Relaxed structures from a DFT study of these cases:
- a 2-atom Cu cluster on bare bixbyite In2O3(111)
- a single Cu adatom on bare bixbyite In2O3(111)
- a 3-atom Cu cluster on bare bixbyite In2O3(111)
- a 4-atom Cu cluster on bare bixbyite In2O3(111)
- a 5-atom Cu cluster on bare bixbyite In2O3(111)
- a 6-atom Cu cluster on bare bixbyite In2O3(111)

They can include metastable forms and reference structures, such as a clean host or a free molecule. Learned potentials proposed many of the starting structures, and made any amorphous part.

A slab (Cu3In48O72), relaxed in r2SCAN+rVV10 with the first 40 atoms held:
123
Lattice="14.3236 0 0 -7.1618 12.4046 0 0 0 26.4" pbc="T T F"
O -0.072 6.263 2
O 1.769 9.211 2
O -1.705 9.331 2
O 3.417 6.01 2.369
O -3.668 6.436 2.369
O 0.243 12.359 2.369
O 10.505 0.03 2.508
O 8.788 2.981 2.468
O 1.933 3.287 2.508
O 5.347 3.3 2.468
O 7.343 6.12 2.468
O 9.04 9.083 2.508
In -0.002 8.268 2.784
In 6.966 1.944 2.857
In 9.152 5.06 2.857
In 5.36 5.396 2.857
In -1.804 5.543 2.966
In 3.259 8.071 2.966
In -1.462 11.191 2.966
In 10.611 2.016 3.105
In 3.6 2.203 3.105
In 1.517 5.307 3.093
In 7.267 8.181 3.105
In -3.327 8.433 3.093
In 1.802 11.065 3.093
In 0.326 2.225 3.333
In -5.4 11.005 3.333
In 5.067 11.574 3.333
O 1.904 0.682 3.372
O 12.776 1.308 3.372
O 6.798 10.41 3.372
O 5.116 0.781 3.595
O 11.084 4.04 3.595
O 5.277 7.579 3.595
O -0.347 4.232 3.854
O 3.665 9.989 3.854
O -3.326 10.585 3.854
O 1.596 7.308 4.069
O -1.633 7.364 4.069
O 0.03 10.133 4.069
O 7.218 2.197 4.962
O 5.448 5.047 4.96
O 8.808 5.154 4.963
O 10.521 1.82 5.246
O 3.471 2.382 5.238
O 7.485 8.202 5.241
O 1.929 4.866 5.376
O -3.912 8.296 5.38
O 1.985 11.643 5.395
O 0.295 1.981 5.483
O -5.596 11.137 5.478
O 5.279 11.675 5.484
In 5.598 7.111 5.747
In 2.051 0.826 5.813
In 5.35 1.287 5.757
In 12.573 1.35 5.834
In 10.531 3.995 5.751
In 6.854 10.213 5.813
In 0.002 4.139 5.969
In 7.153 4.137 5.964
In -3.576 10.334 5.974
In 3.573 10.326 5.971
In 1.741 6.912 6.114
In -2.047 7.44 6.113
In 0.303 10.455 6.117
In 8.712 1.151 6.183
In 3.79 4.277 6.191
In 8.971 6.977 6.193
O -0.31 6.281 6.496
O 1.877 8.998 6.508
O -1.563 9.528 6.5
O -1.931 3.386 6.603
O 5.175 9.019 6.576
O -3.251 12.375 6.589
O 6.839 0.068 6.731
O 10.856 5.878 6.723
O 3.797 6.454 6.723
O 5.514 3.112 6.995
O 8.859 3.224 6.989
O 7.098 6.068 6.991
O 1.625 0.912 7.865
O 12.646 0.946 7.934
O 7.093 10.543 7.882
O 0.351 4.042 8.101
O -3.841 10.087 8.099
O 3.529 10.665 8.124
O 9.05 0.737 8.376
O 3.227 4.213 8.35
O 9.198 7.488 8.352
In -0.33 6.057 8.632
O 1.547 6.956 8.611
O -1.911 7.584 8.612
In 2.079 9.087 8.645
In -1.768 9.662 8.633
O 0.367 10.277 8.613
In -1.489 2.993 8.809
In 5.362 9.511 8.791
In 7.048 0.073 8.86
In 10.72 6.073 8.851
In 3.693 6.237 8.853
In -3.831 12.238 8.85
In 10.998 0.16 8.976
In 1.798 2.725 8.988
In 8.623 9.48 8.975
In 0.033 0.004 9.091
In 8.852 2.923 9.074
In 5.139 3.204 9.091
In 7.341 6.321 9.09
O 6.936 2.131 9.504
O -1.935 4.976 9.452
O 8.96 4.986 9.512
O 5.521 5.282 9.496
O 3.812 8.226 9.461
O -1.892 11.585 9.457
O 3.64 1.824 9.603
O 10.861 2.4 9.626
O 6.924 8.311 9.595
O 0.038 1.984 9.937
O -5.473 11.346 9.935
O 5.465 11.367 9.996
Cu 11.011 1.737 11.339
Cu 4.824 12.055 11.563
Cu 11.197 0.76 13.39

A slab (Cu3In48O72), relaxed in r2SCAN+rVV10 with the first 40 atoms held:
123
Lattice="14.3236 0 0 -7.1618 12.4046 0 0 0 26.4" pbc="T T F"
O -0.072 6.263 2
O 1.769 9.211 2
O -1.705 9.331 2
O 3.417 6.01 2.369
O -3.668 6.436 2.369
O 0.243 12.359 2.369
O 10.505 0.03 2.508
O 8.788 2.981 2.468
O 1.933 3.287 2.508
O 5.347 3.3 2.468
O 7.343 6.12 2.468
O 9.04 9.083 2.508
In -0.002 8.268 2.784
In 6.966 1.944 2.857
In 9.152 5.06 2.857
In 5.36 5.396 2.857
In -1.804 5.543 2.966
In 3.259 8.071 2.966
In -1.462 11.191 2.966
In 10.611 2.016 3.105
In 3.6 2.203 3.105
In 1.517 5.307 3.093
In 7.267 8.181 3.105
In -3.327 8.433 3.093
In 1.802 11.065 3.093
In 0.326 2.225 3.333
In -5.4 11.005 3.333
In 5.067 11.574 3.333
O 1.904 0.682 3.372
O 12.776 1.308 3.372
O 6.798 10.41 3.372
O 5.116 0.781 3.595
O 11.084 4.04 3.595
O 5.277 7.579 3.595
O -0.347 4.232 3.854
O 3.665 9.989 3.854
O -3.326 10.585 3.854
O 1.596 7.308 4.069
O -1.633 7.364 4.069
O 0.03 10.133 4.069
O 7.218 2.2 4.959
O 5.451 5.049 4.963
O 8.808 5.159 4.964
O 10.522 1.813 5.242
O 3.473 2.385 5.237
O 7.481 8.201 5.244
O 1.932 4.87 5.374
O -3.913 8.297 5.378
O 1.975 11.645 5.374
O 0.308 1.988 5.473
O -5.599 11.135 5.483
O 5.284 11.671 5.478
In 5.595 7.114 5.743
In 2.052 0.826 5.809
In 5.348 1.29 5.751
In 12.586 1.359 5.817
In 10.533 3.991 5.757
In 6.853 10.214 5.809
In 0 4.138 5.975
In 7.159 4.132 5.965
In -3.57 10.336 5.97
In 3.566 10.342 5.962
In 1.742 6.914 6.115
In -2.045 7.439 6.117
In 0.302 10.457 6.117
In 8.707 1.151 6.178
In 3.791 4.279 6.193
In 8.971 6.977 6.188
O -0.305 6.285 6.501
O 1.884 9.002 6.505
O -1.565 9.526 6.496
O -1.933 3.391 6.601
O 5.172 9.027 6.579
O -3.251 12.375 6.584
O 6.822 0.064 6.715
O 10.845 5.887 6.731
O 3.802 6.461 6.725
O 5.519 3.112 6.994
O 8.864 3.228 6.991
O 7.093 6.07 6.996
O 1.636 0.904 7.868
O 12.735 0.918 7.882
O 7.095 10.488 7.918
O 0.352 4.038 8.099
O -3.829 10.087 8.096
O 3.519 10.703 8.112
O 9.027 0.696 8.332
O 3.242 4.22 8.351
O 9.161 7.49 8.373
In -0.32 6.046 8.636
O 1.559 6.961 8.618
O -1.916 7.582 8.605
In 2.077 9.097 8.64
In -1.753 9.662 8.631
O 0.365 10.281 8.597
In 7.039 0.093 8.846
In 5.317 9.589 8.753
In -3.822 12.246 8.843
In 11.022 0.239 8.934
In -1.514 2.97 8.85
In 10.736 6.075 8.858
In 3.702 6.243 8.853
In 1.807 2.733 8.983
In 8.66 9.481 8.981
In 0.037 0.026 9.107
In 8.954 2.87 9.087
In 5.165 3.199 9.094
In 7.376 6.231 9.084
O 3.834 8.249 9.446
O 6.976 2.148 9.505
O -1.924 4.977 9.457
O 9.01 4.954 9.517
O 5.529 5.284 9.516
O -1.889 11.585 9.456
O 3.657 1.826 9.596
O 10.908 2.261 9.577
O 6.914 8.25 9.67
O 0.068 1.997 9.941
O -5.475 11.339 9.94
O 5.374 11.523 9.992
Cu 6.422 8.621 11.421
Cu 5.56 10.757 11.655
Cu 5.876 9.433 13.484

A slab (Cu3In48O72), relaxed in r2SCAN+rVV10 with the first 40 atoms held:
123
Lattice="14.3236 0 0 -7.1618 12.4046 0 0 0 26.4" pbc="T T F"
O -0.072 6.263 2
O 1.769 9.211 2
O -1.705 9.331 2
O 3.417 6.01 2.369
O -3.668 6.436 2.369
O 0.243 12.359 2.369
O 10.505 0.03 2.508
O 8.788 2.981 2.468
O 1.933 3.287 2.508
O 5.347 3.3 2.468
O 7.343 6.12 2.468
O 9.04 9.083 2.508
In -0.002 8.268 2.784
In 6.966 1.944 2.857
In 9.152 5.06 2.857
In 5.36 5.396 2.857
In -1.804 5.543 2.966
In 3.259 8.071 2.966
In -1.462 11.191 2.966
In 10.611 2.016 3.105
In 3.6 2.203 3.105
In 1.517 5.307 3.093
In 7.267 8.181 3.105
In -3.327 8.433 3.093
In 1.802 11.065 3.093
In 0.326 2.225 3.333
In -5.4 11.005 3.333
In 5.067 11.574 3.333
O 1.904 0.682 3.372
O 12.776 1.308 3.372
O 6.798 10.41 3.372
O 5.116 0.781 3.595
O 11.084 4.04 3.595
O 5.277 7.579 3.595
O -0.347 4.232 3.854
O 3.665 9.989 3.854
O -3.326 10.585 3.854
O 1.596 7.308 4.069
O -1.633 7.364 4.069
O 0.03 10.133 4.069
O 7.223 2.193 4.961
O 5.446 5.052 4.961
O 8.805 5.159 4.956
O 10.517 1.816 5.237
O 7.488 8.208 5.239
O 3.469 2.376 5.25
O 1.931 4.864 5.382
O -3.914 8.298 5.376
O 1.974 11.641 5.376
O 0.311 1.985 5.489
O -5.595 11.158 5.484
O 5.283 11.674 5.473
In 5.353 1.29 5.747
In 10.521 3.994 5.743
In 2.039 0.838 5.848
In 12.572 1.361 5.793
In 5.595 7.125 5.758
In 6.851 10.215 5.812
In 0.003 4.14 5.975
In 7.164 4.138 5.955
In -3.584 10.329 5.967
In 3.574 10.331 5.974
In 1.741 6.912 6.117
In -2.046 7.435 6.116
In 0.301 10.455 6.117
In 8.714 1.142 6.192
In 3.794 4.281 6.195
In 8.969 6.972 6.178
O -0.308 6.274 6.506
O 1.871 8.993 6.498
O -1.581 9.534 6.5
O -1.937 3.408 6.57
O 5.191 9.035 6.6
O -3.267 12.382 6.601
O 6.812 0.062 6.725
O 10.852 5.88 6.717
O 3.798 6.449 6.737
O 5.527 3.121 6.98
O 8.867 3.223 6.989
O 7.096 6.068 6.989
O 12.711 0.971 7.854
O 7.165 10.552 7.876
O 1.656 0.933 7.983
O 0.329 4.006 8.119
O -3.861 10.108 8.114
O 3.495 10.679 8.099
O 9.043 0.684 8.339
O 9.2 7.48 8.332
O 3.258 4.198 8.382
In -0.326 6.047 8.642
O 1.548 6.952 8.61
O -1.917 7.58 8.598
In 2.083 9.1 8.635
In -1.751 9.649 8.636
O 0.357 10.27 8.597
In -1.62 3.005 8.778
In 10.717 6.073 8.848
In -3.785 12.215 8.789
In 7.058 0.082 8.854
In 3.689 6.257 8.868
In 5.344 9.593 8.851
In 11.044 0.19 8.976
In 1.799 2.786 9.046
In 8.616 9.429 8.959
In 8.963 2.882 9.089
In 5.285 3.285 9.067
In 7.361 6.328 9.087
In 7.107 12.394 9.057
O 7.011 2.143 9.512
O -1.942 4.988 9.456
O 8.976 4.978 9.494
O 5.535 5.332 9.511
O 3.809 8.246 9.465
O -1.883 11.57 9.468
O 3.87 1.808 9.56
O 10.888 2.244 9.589
O 6.913 8.321 9.585
O 5.402 11.464 9.93
O -0.117 2.011 9.968
O -5.476 11.286 10.013
Cu 3.131 1.74 11.298
Cu 0.857 1.918 11.566
Cu -5.296 12.246 11.609

A slab (Cu3In48O72), relaxed in r2SCAN+rVV10 with the first 40 atoms held:
123
Lattice="14.3236 0 0 -7.1618 12.4046 0 0 0 26.4" pbc="T T F"
O -0.072 6.263 2
O 1.769 9.211 2
O -1.705 9.331 2
O 3.417 6.01 2.369
O -3.668 6.436 2.369
O 0.243 12.359 2.369
O 10.505 0.03 2.508
O 8.788 2.981 2.468
O 1.933 3.287 2.508
O 5.347 3.3 2.468
O 7.343 6.12 2.468
O 9.04 9.083 2.508
In -0.002 8.268 2.784
In 6.966 1.944 2.857
In 9.152 5.06 2.857
In 5.36 5.396 2.857
In -1.804 5.543 2.966
In 3.259 8.071 2.966
In -1.462 11.191 2.966
In 10.611 2.016 3.105
In 3.6 2.203 3.105
In 1.517 5.307 3.093
In 7.267 8.181 3.105
In -3.327 8.433 3.093
In 1.802 11.065 3.093
In 0.326 2.225 3.333
In -5.4 11.005 3.333
In 5.067 11.574 3.333
O 1.904 0.682 3.372
O 12.776 1.308 3.372
O 6.798 10.41 3.372
O 5.116 0.781 3.595
O 11.084 4.04 3.595
O 5.277 7.579 3.595
O -0.347 4.232 3.854
O 3.665 9.989 3.854
O -3.326 10.585 3.854
O 1.596 7.308 4.069
O -1.633 7.364 4.069
O 0.03 10.133 4.069
O 7.22 2.199 4.96
O 5.455 5.049 4.96
O 8.804 5.153 4.96
O 10.526 1.809 5.246
O 3.463 2.38 5.246
O 7.489 8.211 5.246
O 1.931 4.868 5.374
O -3.914 8.293 5.374
O 1.975 11.644 5.374
O 0.306 1.986 5.488
O -5.597 11.142 5.488
O 5.285 11.677 5.488
In 5.348 1.294 5.748
In 10.524 3.986 5.747
In 5.604 7.122 5.748
In 2.038 0.827 5.83
In 12.584 1.352 5.83
In 6.856 10.222 5.83
In -0.004 4.143 5.966
In 7.159 4.133 5.972
In -3.575 10.333 5.966
In 3.571 10.33 5.966
In 1.74 6.912 6.116
In -2.049 7.437 6.115
In 0.301 10.456 6.115
In 8.706 1.147 6.178
In 3.799 4.287 6.178
In 8.972 6.967 6.179
O -0.312 6.277 6.495
O 1.875 8.997 6.496
O -1.574 9.533 6.494
O -1.94 3.382 6.598
O 5.198 9.035 6.598
O -3.267 12.389 6.599
O 6.814 0.063 6.718
O 10.856 5.871 6.719
O 3.806 6.468 6.719
O 5.517 3.11 6.993
O 8.866 3.222 6.993
O 7.095 6.068 6.994
O 1.604 0.886 7.933
O 12.749 0.948 7.933
O 7.124 10.568 7.932
O 0.329 4.018 8.09
O -3.849 10.105 8.091
O 3.512 10.682 8.089
O 9.026 0.698 8.335
O 3.251 4.232 8.332
O 9.201 7.469 8.335
In -0.324 6.052 8.63
O 1.551 6.954 8.589
O -1.916 7.581 8.59
In 2.077 9.098 8.631
In -1.761 9.656 8.628
O 0.357 10.272 8.59
In 7.05 0.082 8.847
In -1.575 3.009 8.811
In 10.722 6.066 8.848
In 3.703 6.253 8.849
In 5.337 9.538 8.811
In -3.773 12.26 8.812
In 11.004 0.204 8.948
In 1.833 2.77 8.948
In 8.64 9.428 8.947
In 8.942 2.884 9.092
In 5.184 3.213 9.092
In 7.348 6.303 9.093
In 7.159 12.403 9.103
O 6.975 2.139 9.501
O -1.932 4.991 9.467
O 8.976 4.972 9.5
O 5.522 5.289 9.502
O 3.799 8.239 9.468
O -1.879 11.578 9.466
O 3.657 1.839 9.581
O 10.896 2.249 9.577
O 6.923 8.313 9.579
O 0.067 2.129 9.997
O -5.357 11.277 9.997
O 5.28 11.401 9.996
Cu 0.004 1.319 11.699
Cu -6.008 11.733 11.711
Cu 6.019 11.732 11.701

A slab (Cu3In48O72), relaxed in r2SCAN+rVV10 with the first 40 atoms held:
123
Lattice="14.3236 0 0 -7.1618 12.4046 0 0 0 26.4" pbc="T T F"
O -0.072 6.263 2
O 1.769 9.211 2
O -1.705 9.331 2
O 3.417 6.01 2.369
O -3.668 6.436 2.369
O 0.243 12.359 2.369
O 10.505 0.03 2.508
O 8.788 2.981 2.468
O 1.933 3.287 2.508
O 5.347 3.3 2.468
O 7.343 6.12 2.468
O 9.04 9.083 2.508
In -0.002 8.268 2.784
In 6.966 1.944 2.857
In 9.152 5.06 2.857
In 5.36 5.396 2.857
In -1.804 5.543 2.966
In 3.259 8.071 2.966
In -1.462 11.191 2.966
In 10.611 2.016 3.105
In 3.6 2.203 3.105
In 1.517 5.307 3.093
In 7.267 8.181 3.105
In -3.327 8.433 3.093
In 1.802 11.065 3.093
In 0.326 2.225 3.333
In -5.4 11.005 3.333
In 5.067 11.574 3.333
O 1.904 0.682 3.372
O 12.776 1.308 3.372
O 6.798 10.41 3.372
O 5.116 0.781 3.595
O 11.084 4.04 3.595
O 5.277 7.579 3.595
O -0.347 4.232 3.854
O 3.665 9.989 3.854
O -3.326 10.585 3.854
O 1.596 7.308 4.069
O -1.633 7.364 4.069
O 0.03 10.133 4.069
O 7.22 2.202 4.96
O 5.449 5.05 4.964
O 8.806 5.154 4.963
O 10.519 1.814 5.239
O 3.471 2.384 5.239
O 7.486 8.211 5.245
O 1.928 4.867 5.378
O -3.914 8.295 5.379
O 1.978 11.642 5.381
O 0.307 1.984 5.48
O -5.597 11.137 5.482
O 5.284 11.674 5.476
In 5.355 1.296 5.745
In 2.053 0.826 5.799
In 12.576 1.361 5.807
In 10.53 3.988 5.754
In 5.599 7.12 5.751
In 6.853 10.221 5.819
In -0.004 4.138 5.975
In 7.158 4.137 5.976
In -3.575 10.33 5.968
In 3.574 10.335 5.971
In 1.739 6.913 6.116
In -2.048 7.435 6.115
In 0.3 10.456 6.116
In 8.706 1.15 6.181
In 3.792 4.283 6.193
In 8.97 6.969 6.185
O -0.309 6.281 6.5
O 1.879 9 6.503
O -1.574 9.527 6.504
O -1.934 3.387 6.597
O 5.193 9.035 6.597
O -3.246 12.376 6.574
O 6.82 0.061 6.719
O 10.855 5.877 6.722
O 3.799 6.464 6.727
O 5.513 3.112 6.997
O 8.866 3.224 6.994
O 7.094 6.073 6.996
O 1.65 0.881 7.875
O 12.697 0.929 7.876
O 7.118 10.571 7.918
O 0.338 4.027 8.104
O -3.86 10.119 8.107
O 3.524 10.684 8.112
O 9.022 0.699 8.336
O 9.2 7.478 8.344
O 3.235 4.218 8.354
In -0.329 6.044 8.634
O 1.545 6.958 8.607
O -1.918 7.579 8.608
In 2.078 9.096 8.637
In -1.761 9.654 8.637
O 0.359 10.27 8.602
In 7.047 0.085 8.85
In -1.537 2.971 8.848
In 5.341 9.551 8.812
In -3.767 12.274 8.791
In 11 0.217 8.944
In 10.723 6.06 8.853
In 3.692 6.247 8.856
In 8.63 9.447 8.948
In -0.004 0.039 9.038
In 1.802 2.732 8.979
In 8.943 2.887 9.095
In 5.172 3.215 9.097
In 7.346 6.313 9.096
O 6.971 2.143 9.502
O -1.933 4.973 9.46
O 8.973 4.977 9.504
O 5.519 5.295 9.502
O 3.807 8.24 9.466
O -1.882 11.578 9.465
O 3.657 1.832 9.593
O 10.895 2.251 9.585
O 6.921 8.329 9.586
O 0.059 1.974 9.927
O -5.401 11.344 9.976
O 5.327 11.457 9.993
Cu -6.012 11.454 11.712
Cu 6.003 11.486 11.708
Cu 7.159 11.533 13.673

A slab (Cu3In48O72), relaxed in r2SCAN+rVV10 with the first 40 atoms held:
123
Lattice="14.3236 0 0 -7.1618 12.4046 0 0 0 26.4" pbc="T T F"
O -0.072 6.263 2
O 1.769 9.211 2
O -1.705 9.331 2
O 3.417 6.01 2.369
O -3.668 6.436 2.369
O 0.243 12.359 2.369
O 10.505 0.03 2.508
O 8.788 2.981 2.468
O 1.933 3.287 2.508
O 5.347 3.3 2.468
O 7.343 6.12 2.468
O 9.04 9.083 2.508
In -0.002 8.268 2.784
In 6.966 1.944 2.857
In 9.152 5.06 2.857
In 5.36 5.396 2.857
In -1.804 5.543 2.966
In 3.259 8.071 2.966
In -1.462 11.191 2.966
In 10.611 2.016 3.105
In 3.6 2.203 3.105
In 1.517 5.307 3.093
In 7.267 8.181 3.105
In -3.327 8.433 3.093
In 1.802 11.065 3.093
In 0.326 2.225 3.333
In -5.4 11.005 3.333
In 5.067 11.574 3.333
O 1.904 0.682 3.372
O 12.776 1.308 3.372
O 6.798 10.41 3.372
O 5.116 0.781 3.595
O 11.084 4.04 3.595
O 5.277 7.579 3.595
O -0.347 4.232 3.854
O 3.665 9.989 3.854
O -3.326 10.585 3.854
O 1.596 7.308 4.069
O -1.633 7.364 4.069
O 0.03 10.133 4.069
O 7.219 2.197 4.963
O 5.445 5.046 4.961
O 8.808 5.156 4.964
O 10.521 1.819 5.245
O 3.47 2.383 5.238
O 7.486 8.203 5.241
O 1.929 4.867 5.373
O -3.912 8.295 5.377
O 1.983 11.643 5.391
O 0.295 1.981 5.482
O -5.596 11.138 5.477
O 5.279 11.675 5.482
In 5.599 7.112 5.746
In 2.051 0.825 5.811
In 5.351 1.286 5.757
In 12.573 1.35 5.834
In 10.531 3.994 5.75
In 6.853 10.213 5.811
In 0.002 4.139 5.968
In 7.153 4.137 5.965
In -3.576 10.334 5.974
In 3.574 10.327 5.971
In 1.741 6.912 6.115
In -2.047 7.44 6.114
In 0.303 10.456 6.118
In 8.712 1.151 6.186
In 3.789 4.277 6.193
In 8.971 6.977 6.195
O -0.309 6.281 6.496
O 1.878 8.998 6.509
O -1.564 9.527 6.5
O -1.93 3.386 6.605
O 5.177 9.019 6.577
O -3.252 12.376 6.59
O 6.838 0.068 6.735
O 10.857 5.876 6.726
O 3.799 6.454 6.727
O 5.513 3.111 6.996
O 8.862 3.228 6.994
O 7.094 6.069 6.996
O 1.624 0.914 7.865
O 12.647 0.944 7.934
O 7.096 10.544 7.883
O 0.351 4.04 8.1
O -3.843 10.09 8.097
O 3.531 10.663 8.123
O 9.051 0.739 8.376
O 3.232 4.212 8.353
O 9.196 7.487 8.353
In -0.329 6.058 8.632
O 1.547 6.957 8.61
O -1.912 7.582 8.609
In 2.078 9.088 8.646
In -1.768 9.661 8.634
O 0.365 10.275 8.612
In -1.489 2.992 8.81
In 5.362 9.51 8.792
In 7.049 0.073 8.865
In 10.722 6.073 8.854
In 3.693 6.237 8.856
In -3.829 12.238 8.85
In 10.997 0.158 8.978
In 1.799 2.727 8.989
In 8.625 9.48 8.979
In 0.034 0.004 9.093
In 8.853 2.921 9.081
In 5.143 3.202 9.094
In 7.342 6.318 9.095
O 6.937 2.127 9.519
O -1.931 4.975 9.455
O 8.966 4.986 9.518
O 5.519 5.281 9.494
O 3.81 8.227 9.465
O -1.892 11.581 9.464
O 3.639 1.825 9.602
O 10.865 2.4 9.634
O 6.925 8.311 9.593
O 0.039 1.985 9.938
O -5.47 11.348 9.937
O 5.467 11.364 10
Cu 10.999 1.728 11.344
Cu 4.818 12.043 11.565
Cu 11.154 0.728 13.388

A slab (Cu3In48O72), relaxed in PBEsol with the first 40 atoms held:
123
Lattice="14.3236 0 0 -7.1618 12.4046 0 0 0 26.4" pbc="T T F"
O -0.072 6.263 2
O 1.769 9.211 2
O -1.705 9.331 2
O 3.417 6.01 2.369
O -3.668 6.436 2.369
O 0.243 12.359 2.369
O 10.505 0.03 2.508
O 8.788 2.981 2.468
O 1.933 3.287 2.508
O 5.347 3.3 2.468
O 7.343 6.12 2.468
O 9.04 9.083 2.508
In -0.002 8.268 2.784
In 6.966 1.944 2.857
In 9.152 5.06 2.857
In 5.36 5.396 2.857
In -1.804 5.543 2.966
In 3.259 8.071 2.966
In -1.462 11.191 2.966
In 10.611 2.016 3.105
In 3.6 2.203 3.105
In 1.517 5.307 3.093
In 7.267 8.181 3.105
In -3.327 8.433 3.093
In 1.802 11.065 3.093
In 0.326 2.225 3.333
In -5.4 11.005 3.333
In 5.067 11.574 3.333
O 1.904 0.682 3.372
O 12.776 1.308 3.372
O 6.798 10.41 3.372
O 5.116 0.781 3.595
O 11.084 4.04 3.595
O 5.277 7.579 3.595
O -0.347 4.232 3.854
O 3.665 9.989 3.854
O -3.326 10.585 3.854
O 1.596 7.308 4.069
O -1.633 7.364 4.069
O 0.03 10.133 4.069
O 7.219 2.191 4.972
O 5.443 5.055 4.972
O 8.808 5.157 4.966
O 10.517 1.819 5.243
O 7.485 8.206 5.246
O 3.472 2.374 5.257
O 1.93 4.865 5.397
O -3.913 8.299 5.391
O 1.973 11.639 5.39
O 0.311 1.986 5.497
O -5.594 11.161 5.492
O 5.284 11.672 5.481
In 5.353 1.29 5.755
In 12.571 1.359 5.811
In 10.519 3.994 5.751
In 5.596 7.124 5.765
In 6.854 10.214 5.829
In 2.039 0.84 5.867
In 0.002 4.139 5.988
In 7.163 4.138 5.967
In -3.585 10.332 5.981
In 3.575 10.331 5.987
In 1.743 6.913 6.126
In -2.047 7.434 6.124
In 0.299 10.456 6.126
In 8.714 1.143 6.212
In 3.793 4.28 6.217
In 8.968 6.971 6.198
O -0.306 6.274 6.524
O 1.869 8.995 6.518
O -1.582 9.534 6.519
O -1.937 3.407 6.587
O 5.192 9.035 6.617
O -3.269 12.385 6.624
O 6.814 0.064 6.747
O 10.849 5.881 6.738
O 3.799 6.446 6.76
O 5.522 3.123 7
O 8.867 3.221 7.006
O 7.098 6.068 7.007
O 12.713 0.977 7.884
O 7.165 10.55 7.905
O 1.661 0.933 8.018
O 0.321 4.003 8.147
O -3.864 10.112 8.142
O 3.5 10.677 8.124
O 9.043 0.69 8.371
O 3.264 4.195 8.422
O 9.194 7.472 8.364
O 1.55 6.952 8.643
O -1.919 7.579 8.627
O 0.355 10.272 8.627
In -0.327 6.051 8.664
In 2.081 9.098 8.659
In -1.749 9.649 8.658
In -1.627 3.012 8.807
In -3.783 12.214 8.826
In 7.055 0.083 8.88
In 10.718 6.067 8.874
In 3.693 6.261 8.895
In 5.343 9.591 8.881
In 11.045 0.192 9.008
In 8.613 9.423 8.993
In 1.796 2.786 9.086
In 8.963 2.881 9.115
In 5.288 3.288 9.096
In 7.36 6.325 9.112
In 7.105 12.393 9.094
O -1.938 4.995 9.507
O 8.978 4.976 9.538
O 3.802 8.249 9.514
O -1.881 11.566 9.514
O 3.871 1.814 9.629
O 7.011 2.142 9.556
O 10.888 2.243 9.639
O 5.534 5.335 9.557
O 6.911 8.319 9.635
O -0.12 2.018 10.014
O 5.399 11.464 9.973
O -5.477 11.277 10.056
Cu 3.107 1.723 11.337
Cu 0.834 1.898 11.611
Cu -5.317 12.225 11.648

A slab (Cu3In48O72), relaxed in rev-vdW-DF2 with the first 40 atoms held:
123
Lattice="14.3236 0 0 -7.1618 12.4046 0 0 0 26.4" pbc="T T F"
O -0.072 6.263 2
O 1.769 9.211 2
O -1.705 9.331 2
O 3.417 6.01 2.369
O -3.668 6.436 2.369
O 0.243 12.359 2.369
O 10.505 0.03 2.508
O 8.788 2.981 2.468
O 1.933 3.287 2.508
O 5.347 3.3 2.468
O 7.343 6.12 2.468
O 9.04 9.083 2.508
In -0.002 8.268 2.784
In 6.966 1.944 2.857
In 9.152 5.06 2.857
In 5.36 5.396 2.857
In -1.804 5.543 2.966
In 3.259 8.071 2.966
In -1.462 11.191 2.966
In 10.611 2.016 3.105
In 3.6 2.203 3.105
In 1.517 5.307 3.093
In 7.267 8.181 3.105
In -3.327 8.433 3.093
In 1.802 11.065 3.093
In 0.326 2.225 3.333
In -5.4 11.005 3.333
In 5.067 11.574 3.333
O 1.904 0.682 3.372
O 12.776 1.308 3.372
O 6.798 10.41 3.372
O 5.116 0.781 3.595
O 11.084 4.04 3.595
O 5.277 7.579 3.595
O -0.347 4.232 3.854
O 3.665 9.989 3.854
O -3.326 10.585 3.854
O 1.596 7.308 4.069
O -1.633 7.364 4.069
O 0.03 10.133 4.069
O 7.226 2.19 4.994
O 5.441 5.048 4.995
O 8.805 5.163 4.989
O 10.516 1.82 5.263
O 3.475 2.375 5.275
O 7.484 8.202 5.265
O 1.929 4.864 5.419
O -3.914 8.297 5.413
O 1.976 11.64 5.415
O 0.303 1.987 5.52
O -5.592 11.162 5.515
O 5.289 11.668 5.507
In 5.362 1.284 5.784
In 10.521 4.001 5.782
In 5.588 7.12 5.795
In 2.036 0.846 5.907
In 12.566 1.351 5.869
In 6.864 10.211 5.887
In -0.007 4.144 6.017
In 7.162 4.136 6.02
In -3.581 10.332 6.012
In 3.578 10.327 6.021
In 1.747 6.923 6.141
In -2.042 7.426 6.14
In 0.289 10.455 6.14
In 8.963 6.977 6.249
In 8.724 1.144 6.262
In 3.791 4.274 6.261
O -1.944 3.407 6.64
O -0.299 6.287 6.584
O 1.858 8.998 6.58
O -1.577 9.523 6.58
O 5.191 9.028 6.667
O -3.26 12.387 6.668
O 6.818 0.056 6.809
O 10.855 5.884 6.802
O 3.792 6.449 6.82
O 5.523 3.106 7.071
O 8.873 3.228 7.075
O 7.084 6.068 7.076
O 12.712 0.972 7.959
O 7.174 10.541 7.976
O 1.656 0.934 8.06
O 0.312 4.002 8.19
O -3.866 10.119 8.19
O 3.513 10.677 8.179
O 9.053 0.695 8.431
O 9.188 7.478 8.419
O 3.259 4.187 8.465
O 1.554 6.954 8.746
O -1.921 7.576 8.73
In 2.079 9.106 8.749
In -1.756 9.646 8.748
O 0.351 10.273 8.739
In -0.321 6.055 8.752
In -1.618 3.005 8.895
In -3.784 12.226 8.89
In 7.068 0.071 8.966
In 10.722 6.079 8.961
In 3.683 6.257 8.979
In 5.352 9.587 8.968
In 11.041 0.181 9.112
In 1.789 2.792 9.145
In 8.632 9.425 9.098
In 8.965 2.885 9.204
In 5.264 3.262 9.187
In 7.349 6.322 9.201
In 7.115 12.391 9.173
O -1.935 4.986 9.605
O 8.978 4.982 9.637
O 3.809 8.252 9.61
O -1.894 11.579 9.606
O 7.005 2.133 9.654
O 5.521 5.32 9.655
O 3.789 1.828 9.782
O 10.895 2.239 9.757
O 6.921 8.322 9.757
O -0.059 2.023 10.116
O 5.411 11.462 10.083
O -5.458 11.304 10.155
Cu 3.064 1.704 11.548
Cu 0.749 1.85 11.834
Cu -5.36 12.156 11.842
